Relaxed surfaces of ZrAuPd2 (I4/mmm)

Miller indices refer to the conventional cell with roughly a = 4.1 Å, c = 8.2 Å. A slab's termination, or an adsorbate's site, needn't be the most stable one. Unless it was free, the lattice is the bulk crystal's, which may come from another functional.

A (112) slab (4 Au, 8 Pd and 4 Zr atoms), relaxed in RPBE:
16
Lattice="5.041 0 0 0 5.8272 0 0 0 22.1329" pbc="T T F"
Au 1.714 0 7.348
Pd 4.27 1.425 7.533
Pd 4.27 4.402 7.533
Zr 1.764 2.914 7.67
Zr 0.016 0 9.765
Pd 2.493 1.456 9.896
Au 4.992 2.914 9.89
Pd 2.493 4.371 9.896
Au 3.405 0 12.243
Pd 0.864 1.457 12.237
Pd 0.864 4.37 12.237
Zr 3.341 2.914 12.368
Zr 1.593 0 14.462
Pd 4.128 1.488 14.6
Pd 4.128 4.339 14.6
Au 1.643 2.914 14.785

A (112) slab with C added as an adsorbate (4 Au, 1 C, 8 Pd and 4 Zr atoms), relaxed in RPBE with the first 8 atoms held:
17
Lattice="5.041 0 0 0 5.8272 0 0 0 22.1329" pbc="T T F"
Au 1.714 0 6.098
Pd 4.27 1.425 6.283
Pd 4.27 4.402 6.283
Zr 1.764 2.914 6.42
Zr 0.016 0 8.515
Pd 2.493 1.456 8.646
Au 4.992 2.914 8.64
Pd 2.493 4.371 8.646
Au 3.377 0.016 11.024
Pd 0.828 1.435 10.987
Pd 0.823 4.346 10.968
Zr 3.322 2.93 11.05
Pd 4.119 4.338 13.329
Pd 4.213 1.494 13.405
Zr 1.548 5.735 13.369
Au 1.589 2.923 13.519
C 2.616 1.381 14.461

A (112) slab (4 Au, 8 Pd and 4 Zr atoms), relaxed in RPBE with the first 8 atoms held:
16
Lattice="5.041 0 0 0 5.8272 0 0 0 22.1329" pbc="T T F"
Au 1.714 0 6.098
Pd 4.27 1.425 6.283
Pd 4.27 4.402 6.283
Zr 1.764 2.914 6.42
Zr 0.016 0 8.515
Pd 2.493 1.456 8.646
Au 4.992 2.914 8.64
Pd 2.493 4.371 8.646
Au 3.352 0 10.974
Pd 0.813 1.47 10.978
Pd 0.813 4.357 10.978
Zr 3.369 2.914 11.142
Zr 0.099 0 13.171
Pd 2.631 1.481 13.387
Pd 2.631 4.346 13.387
Au 0.082 2.914 13.523

A (112) slab with O added as an adsorbate (4 Au, 1 O, 8 Pd and 4 Zr atoms), relaxed in RPBE with the first 8 atoms held:
17
Lattice="5.041 0 0 0 5.8272 0 0 0 22.1329" pbc="T T F"
Au 1.714 0 6.098
Pd 4.27 1.425 6.283
Pd 4.27 4.402 6.283
Zr 1.764 2.914 6.42
Zr 0.016 0 8.515
Pd 2.493 1.456 8.646
Au 4.992 2.914 8.64
Pd 2.493 4.371 8.646
Au 3.368 0 10.978
Pd 0.802 1.443 10.966
Pd 0.802 4.384 10.966
Zr 3.326 2.914 11.106
Pd 4.092 1.492 13.289
Pd 4.092 4.335 13.289
Au 1.613 2.914 13.386
Zr 1.565 0 13.494
O 0.424 0.002 14.908

A (112) slab with O added as an adsorbate (4 Au, 1 O, 8 Pd and 4 Zr atoms), relaxed in RPBE with the first 8 atoms held:
17
Lattice="5.041 0 0 0 5.8272 0 0 0 22.1329" pbc="T T F"
Au 1.714 0 6.098
Pd 4.27 1.425 6.283
Pd 4.27 4.402 6.283
Zr 1.764 2.914 6.42
Zr 0.016 0 8.515
Pd 2.493 1.456 8.646
Au 4.992 2.914 8.64
Pd 2.493 4.371 8.646
Pd 0.802 4.41 10.913
Au 3.362 0.044 10.98
Pd 0.821 1.498 11.009
Zr 3.332 2.948 11.066
Pd 4.136 4.376 13.255
Zr 1.668 0.079 13.405
Pd 4.201 1.509 13.351
Au 1.608 3.077 13.443
O 2.483 1 14.797
